Relaxed point defects in Sc4C3 (I-43d)

Each is one defect in a periodic cell, named by the atoms that it adds and removes. Nearby atoms may have rearranged, and its site needn't be the most stable one. Unless it was free, the lattice is the bulk crystal's, which may come from another functional.

One interstitial O atom (C30OSc40), relaxed in r2SCAN with the lattice free:
71
Lattice="7.2583 -0.0216 -7.2109 0.0258 -7.2347 -7.2067 3.6665 -3.6423 -25.2114" pbc="T T T"
Sc 9.468 -9.415 -34.604
C 10.006 -7.248 -34.251
Sc 7.649 -7.623 -32.794
C 9.124 -9.934 -32.455
Sc 4.024 -10.494 -32.123
Sc 8.746 -5.098 -30.992
C 8.214 -7.266 -30.65
Sc 8.757 -9.429 -30.3
Sc 5.833 -8.72 -30.296
C 3.675 -9.07 -29.77
C 5.5 -6.473 -28.836
C 9.115 -4.587 -28.845
Sc 7.671 -6.928 -28.495
Sc 6.953 -3.972 -28.484
C 7.31 -9.091 -27.928
Sc 5.152 -8.746 -27.407
Sc 5.22 -5.946 -26.673
Sc 9.478 -5.129 -26.682
C 7.345 -5.504 -26.097
Sc 7.667 -7.65 -25.571
Sc 6.947 -3.331 -25.58
C 5.471 -8.115 -25.258
Sc 3.294 -7.592 -24.898
C 3.639 -5.395 -24.401
Sc 5.801 -5.78 -23.797
Sc 8.724 -5.13 -23.794
C 8.202 -7.289 -23.419
C 6.374 -3.641 -23.435
Sc 5.81 -8.687 -23.103
C 3.655 -9.047 -22.56
Sc 3.299 -6.905 -21.983
Sc 3.998 -3.983 -21.99
C 5.462 -6.358 -21.654
Sc 7.626 -6.917 -21.274
Sc 6.93 -4.006 -21.287
C 2.767 -7.269 -19.838
C 4.57 -3.646 -19.837
Sc 5.109 -5.802 -19.492
C 7.278 -5.469 -18.981
Sc 6.914 -3.318 -18.383
Sc 7.623 -7.58 -18.345
Sc 3.308 -7.609 -17.681
Sc 3.977 -3.262 -17.686
C 3.587 -5.427 -17.21
Sc 5.683 -5.721 -16.538
O 7.384 -6.822 -16.252
C 6.309 -3.607 -16.236
Sc 3.261 -6.897 -14.754
Sc 3.972 -3.964 -14.761
C 5.363 -6.275 -14.391
C 1.826 -4.538 -14.431
Sc 6.892 -3.975 -14.083
C 7.258 -1.837 -13.49
Sc 2.176 -2.182 -12.969
Sc 5.094 -1.47 -12.983
C 2.691 -7.256 -12.612
C 4.535 -3.607 -12.638
Sc 5.087 -5.759 -12.259
Sc 2.181 -5.086 -12.274
Sc 6.912 -3.281 -11.185
C 1.809 -2.749 -10.813
C 5.428 -0.963 -10.831
Sc 3.995 -3.253 -10.487
C 3.701 -5.397 -10.005
Sc 1.502 -5.097 -9.378
Sc 1.462 -2.183 -8.666
Sc 5.755 -1.466 -8.678
C 3.627 -1.819 -8.131
C 1.804 -4.533 -7.255
Sc 2.156 -2.171 -5.747
C 1.449 -0.114 -1.815
